Relaxed structures from a DFT study of the reaction Cl* + SiMe3* → SiMe3Cl (ligand's removal by a reducing agent's fragment; following SiMe3Cl → SiMe3* + Cl*; the grafted Si is bonded to three Ru of the surface) on bare Ru(0001)

They can include metastable forms and reference structures, such as a clean host or a free molecule. Learned potentials proposed many of the starting structures, and made any amorphous part.

A slab (C3ClH9Ru64Si), relaxed in r2SCAN+rVV10 with the first 32 atoms held:
78
Lattice="10.788 0 0 -5.394 9.3427 0 0 0 22.5" pbc="T T F"
Ru 0 1.557 6
Ru 2.697 1.557 6
Ru 5.394 1.557 6
Ru 8.091 1.557 6
Ru -1.348 3.893 6
Ru 1.349 3.893 6
Ru 4.046 3.893 6
Ru 6.743 3.893 6
Ru -2.697 6.229 6
Ru 0 6.229 6
Ru 2.697 6.229 6
Ru 5.394 6.229 6
Ru -4.045 8.564 6
Ru -1.348 8.564 6
Ru 1.349 8.564 6
Ru 4.046 8.564 6
Ru 1.349 0.779 8.126
Ru 4.045 0.779 8.126
Ru 6.743 0.779 8.126
Ru 9.44 0.779 8.126
Ru 0 3.114 8.126
Ru 2.697 3.114 8.126
Ru 5.394 3.114 8.126
Ru 8.091 3.114 8.126
Ru -1.348 5.45 8.126
Ru 1.349 5.45 8.126
Ru 4.046 5.45 8.126
Ru 6.743 5.45 8.126
Ru -2.697 7.786 8.126
Ru 0 7.786 8.126
Ru 2.697 7.786 8.126
Ru 5.394 7.786 8.126
Ru -0.005 1.564 10.249
Ru 5.39 1.552 10.227
Ru 8.088 1.555 10.243
Ru 6.74 3.899 10.227
Ru 2.702 1.559 10.258
Ru -1.343 3.893 10.254
Ru 1.347 3.89 10.266
Ru 4.048 3.891 10.278
Ru -2.695 6.234 10.254
Ru -0.007 6.227 10.251
Ru 2.703 6.225 10.258
Ru 5.394 6.227 10.254
Ru -4.052 8.565 10.263
Ru -1.361 8.568 10.256
Ru 1.348 8.568 10.251
Ru 4.044 8.567 10.252
Ru 1.336 0.751 12.29
Ru 4.045 0.767 12.292
Ru 6.738 0.824 12.288
Ru 9.443 0.794 12.3
Ru -0.051 3.112 12.293
Ru 5.421 3.091 12.323
Ru 8.079 3.115 12.292
Ru -1.382 5.424 12.295
Ru 1.313 5.472 12.306
Ru 6.773 5.456 12.29
Ru -2.721 7.794 12.299
Ru -0.009 7.797 12.308
Ru 2.674 7.809 12.306
Ru 5.415 7.814 12.289
Ru 2.682 3.096 12.376
Ru 4.078 5.462 12.376
H 1.739 2.816 14.162
H 4.093 6.407 14.206
Cl 1.289 7.022 14.249
Si 4.335 3.687 14.403
C 2.594 3.009 14.87
C 4.315 5.545 14.889
H 5.303 5.777 15.291
H 2.737 2.048 15.367
H 2.156 3.737 15.558
H 5.449 1.842 15.652
C 5.426 2.93 15.747
H 6.45 3.299 15.667
H 3.551 5.66 15.663
H 5.028 3.191 16.734

A slab (C3ClH9Ru64Si), relaxed in r2SCAN+rVV10 with the first 32 atoms held:
78
Lattice="10.788 0 0 -5.394 9.3427 0 0 0 22.5" pbc="T T F"
Ru 0 1.557 6
Ru 2.697 1.557 6
Ru 5.394 1.557 6
Ru 8.091 1.557 6
Ru -1.348 3.893 6
Ru 1.349 3.893 6
Ru 4.046 3.893 6
Ru 6.743 3.893 6
Ru -2.697 6.229 6
Ru 0 6.229 6
Ru 2.697 6.229 6
Ru 5.394 6.229 6
Ru -4.045 8.564 6
Ru -1.348 8.564 6
Ru 1.349 8.564 6
Ru 4.046 8.564 6
Ru 1.349 0.779 8.126
Ru 4.045 0.779 8.126
Ru 6.743 0.779 8.126
Ru 9.44 0.779 8.126
Ru 0 3.114 8.126
Ru 2.697 3.114 8.126
Ru 5.394 3.114 8.126
Ru 8.091 3.114 8.126
Ru -1.348 5.45 8.126
Ru 1.349 5.45 8.126
Ru 4.046 5.45 8.126
Ru 6.743 5.45 8.126
Ru -2.697 7.786 8.126
Ru 0 7.786 8.126
Ru 2.697 7.786 8.126
Ru 5.394 7.786 8.126
Ru -0.005 1.564 10.249
Ru 5.39 1.552 10.226
Ru 8.088 1.555 10.243
Ru 6.74 3.899 10.227
Ru 2.702 1.561 10.258
Ru -1.344 3.893 10.254
Ru 1.348 3.89 10.266
Ru 4.048 3.891 10.279
Ru -2.695 6.233 10.254
Ru -0.006 6.228 10.252
Ru 2.702 6.225 10.258
Ru 5.394 6.228 10.254
Ru -4.052 8.565 10.263
Ru -1.36 8.568 10.256
Ru 1.348 8.568 10.251
Ru 4.044 8.566 10.252
Ru 1.336 0.751 12.289
Ru 4.045 0.767 12.291
Ru 6.737 0.824 12.288
Ru 9.443 0.794 12.3
Ru -0.052 3.112 12.292
Ru 5.42 3.091 12.324
Ru 8.079 3.116 12.292
Ru -1.383 5.424 12.295
Ru 1.313 5.472 12.307
Ru 6.774 5.456 12.289
Ru -2.722 7.793 12.299
Ru -0.008 7.798 12.309
Ru 2.674 7.809 12.306
Ru 5.415 7.815 12.289
Ru 2.683 3.098 12.376
Ru 4.078 5.462 12.375
H 1.737 2.82 14.157
H 4.097 6.394 14.199
Cl 1.292 7.02 14.25
Si 4.342 3.678 14.409
C 2.593 3.01 14.866
C 4.322 5.535 14.888
H 5.31 5.773 15.286
H 2.731 2.048 15.362
H 2.158 3.74 15.553
H 5.435 1.828 15.672
H 6.449 3.276 15.681
H 3.56 5.659 15.663
C 5.422 2.916 15.759
H 5.024 3.188 16.744

A slab (C3ClH9Ru64Si), relaxed in r2SCAN+rVV10 with the first 32 atoms held:
78
Lattice="10.788 0 0 -5.394 9.3427 0 0 0 22.5" pbc="T T F"
Ru 0 1.557 6
Ru 2.697 1.557 6
Ru 5.394 1.557 6
Ru 8.091 1.557 6
Ru -1.348 3.893 6
Ru 1.349 3.893 6
Ru 4.046 3.893 6
Ru 6.743 3.893 6
Ru -2.697 6.229 6
Ru 0 6.229 6
Ru 2.697 6.229 6
Ru 5.394 6.229 6
Ru -4.045 8.564 6
Ru -1.348 8.564 6
Ru 1.349 8.564 6
Ru 4.046 8.564 6
Ru 1.349 0.779 8.126
Ru 4.045 0.779 8.126
Ru 6.743 0.779 8.126
Ru 9.44 0.779 8.126
Ru 0 3.114 8.126
Ru 2.697 3.114 8.126
Ru 5.394 3.114 8.126
Ru 8.091 3.114 8.126
Ru -1.348 5.45 8.126
Ru 1.349 5.45 8.126
Ru 4.046 5.45 8.126
Ru 6.743 5.45 8.126
Ru -2.697 7.786 8.126
Ru 0 7.786 8.126
Ru 2.697 7.786 8.126
Ru 5.394 7.786 8.126
Ru 5.389 1.555 10.249
Ru 8.092 1.556 10.249
Ru -1.353 3.897 10.241
Ru 4.046 3.898 10.241
Ru -0.009 6.225 10.246
Ru 2.701 6.225 10.246
Ru -4.048 8.555 10.245
Ru 1.346 8.569 10.246
Ru -0.004 1.562 10.272
Ru 2.697 1.562 10.272
Ru 1.347 3.883 10.272
Ru 6.741 3.891 10.254
Ru -2.694 6.231 10.254
Ru 5.387 6.231 10.254
Ru -1.359 8.572 10.254
Ru 4.051 8.571 10.254
Ru 1.345 0.783 12.337
Ru 4.056 0.78 12.296
Ru 6.739 0.817 12.297
Ru 9.422 0.781 12.297
Ru -0.009 3.099 12.336
Ru 2.7 3.098 12.336
Ru 5.401 3.112 12.297
Ru 8.077 3.112 12.297
Ru -1.392 5.445 12.293
Ru 4.083 5.444 12.294
Ru 1.344 5.469 12.299
Ru 6.739 5.452 12.301
Ru -2.707 7.777 12.295
Ru -0.007 7.788 12.314
Ru 2.696 7.789 12.315
Ru 5.399 7.776 12.295
Cl 1.348 6.999 14.245
Si 1.347 2.344 14.5
H 2.207 0.02 15.135
H 3.8 2.743 15.119
H -1.112 2.786 15.086
H -0.192 4.302 15.09
H 2.918 4.281 15.082
H 0.436 0.052 15.155
C -0.14 3.233 15.302
C 2.837 3.218 15.314
C 1.335 0.639 15.352
H 1.352 0.88 16.424
H 0.048 3.117 16.379
H 2.63 3.128 16.389

A slab (C3ClH9Ru64Si), relaxed in r2SCAN+rVV10 with the first 32 atoms held:
78
Lattice="10.788 0 0 -5.394 9.3427 0 0 0 22.5" pbc="T T F"
Ru 0 1.557 6
Ru 2.697 1.557 6
Ru 5.394 1.557 6
Ru 8.091 1.557 6
Ru -1.348 3.893 6
Ru 1.348 3.893 6
Ru 4.045 3.893 6
Ru 6.743 3.893 6
Ru -2.697 6.228 6
Ru 0 6.228 6
Ru 2.697 6.228 6
Ru 5.394 6.228 6
Ru -4.045 8.564 6
Ru -1.348 8.564 6
Ru 1.348 8.564 6
Ru 4.045 8.564 6
Ru 1.348 0.779 8.126
Ru 4.045 0.779 8.126
Ru 6.743 0.779 8.126
Ru 9.44 0.779 8.126
Ru 0 3.114 8.126
Ru 2.697 3.114 8.126
Ru 5.394 3.114 8.126
Ru 8.091 3.114 8.126
Ru -1.348 5.45 8.126
Ru 1.348 5.45 8.126
Ru 4.045 5.45 8.126
Ru 6.743 5.45 8.126
Ru -2.697 7.786 8.126
Ru 0 7.786 8.126
Ru 2.697 7.786 8.126
Ru 5.394 7.786 8.126
Ru 1.339 3.891 10.243
Ru 4.043 3.89 10.246
Ru 2.691 6.237 10.249
Ru 1.353 8.568 10.217
Ru 0.002 1.562 10.258
Ru 2.694 1.55 10.251
Ru 5.386 1.556 10.252
Ru 8.086 1.563 10.252
Ru -1.355 3.892 10.255
Ru 6.737 3.901 10.251
Ru -2.701 6.226 10.276
Ru -0.012 6.238 10.267
Ru 5.403 6.23 10.255
Ru -4.058 8.566 10.258
Ru -1.346 8.562 10.264
Ru 4.046 8.56 10.251
Ru 1.318 0.796 12.288
Ru 4.063 0.795 12.296
Ru 6.73 0.779 12.294
Ru 9.438 0.78 12.297
Ru -0.022 3.066 12.289
Ru 2.686 3.11 12.318
Ru 5.42 3.1 12.297
Ru 8.063 3.083 12.294
Ru 6.711 5.425 12.294
Ru 1.367 5.454 12.298
Ru 4.047 5.451 12.316
Ru -0.008 7.807 12.321
Ru 2.69 7.822 12.289
Ru 5.354 7.797 12.292
Ru -1.353 5.426 12.372
Ru -2.717 7.816 12.374
H -1.463 4.466 14.16
H -3.587 8.159 14.196
Cl 2.685 4.682 14.25
Si -1.058 7.167 14.417
C -1.22 5.306 14.873
C -2.737 7.957 14.905
H -0.277 4.996 15.328
H -2.536 8.93 15.357
H -2.037 5.226 15.594
H -3.204 7.288 15.634
H 1.11 7.357 15.632
C 0.124 7.813 15.74
H 0.24 8.895 15.661
H -0.271 7.569 16.732

A slab (C3ClH9Ru64Si), relaxed in r2SCAN+rVV10 with the first 32 atoms held:
78
Lattice="10.788 0 0 -5.394 9.3427 0 0 0 25" pbc="T T F"
Ru 0 1.557 6
Ru 2.697 1.557 6
Ru 5.394 1.557 6
Ru 8.091 1.557 6
Ru -1.348 3.893 6
Ru 1.349 3.893 6
Ru 4.046 3.893 6
Ru 6.743 3.893 6
Ru -2.697 6.229 6
Ru 0 6.229 6
Ru 2.697 6.229 6
Ru 5.394 6.229 6
Ru -4.045 8.564 6
Ru -1.348 8.564 6
Ru 1.349 8.564 6
Ru 4.046 8.564 6
Ru 1.349 0.779 8.126
Ru 4.045 0.779 8.126
Ru 6.743 0.779 8.126
Ru 9.44 0.779 8.126
Ru 0 3.114 8.126
Ru 2.697 3.114 8.126
Ru 5.394 3.114 8.126
Ru 8.091 3.114 8.126
Ru -1.348 5.45 8.126
Ru 1.349 5.45 8.126
Ru 4.046 5.45 8.126
Ru 6.743 5.45 8.126
Ru -2.697 7.786 8.126
Ru 0 7.786 8.126
Ru 2.697 7.786 8.126
Ru 5.394 7.786 8.126
Ru -0.005 1.565 10.249
Ru 5.389 1.552 10.226
Ru 8.088 1.555 10.243
Ru 6.74 3.899 10.226
Ru 2.702 1.56 10.259
Ru -1.344 3.893 10.254
Ru 1.347 3.89 10.267
Ru 4.048 3.892 10.28
Ru -2.696 6.234 10.253
Ru -0.007 6.227 10.251
Ru 2.702 6.225 10.258
Ru 5.393 6.227 10.253
Ru -4.052 8.564 10.263
Ru -1.361 8.569 10.256
Ru 1.348 8.568 10.251
Ru 4.043 8.566 10.252
Ru 1.335 0.75 12.289
Ru 4.045 0.767 12.292
Ru 6.737 0.824 12.288
Ru 9.443 0.795 12.3
Ru -0.052 3.112 12.293
Ru 5.42 3.091 12.324
Ru 8.079 3.115 12.292
Ru -1.383 5.425 12.295
Ru 1.313 5.472 12.307
Ru 6.773 5.456 12.29
Ru -2.721 7.794 12.299
Ru -0.009 7.797 12.308
Ru 2.674 7.81 12.306
Ru 5.415 7.815 12.288
Ru 2.682 3.097 12.377
Ru 4.077 5.463 12.375
H 1.739 2.815 14.156
H 4.094 6.401 14.198
Cl 1.29 7.023 14.249
Si 4.337 3.684 14.407
C 2.591 3.014 14.867
C 4.316 5.542 14.887
H 5.302 5.78 15.288
H 2.729 2.057 15.372
H 2.148 3.748 15.546
H 5.441 1.838 15.66
H 6.45 3.289 15.671
H 3.55 5.665 15.658
C 5.424 2.926 15.751
H 5.028 3.192 16.738
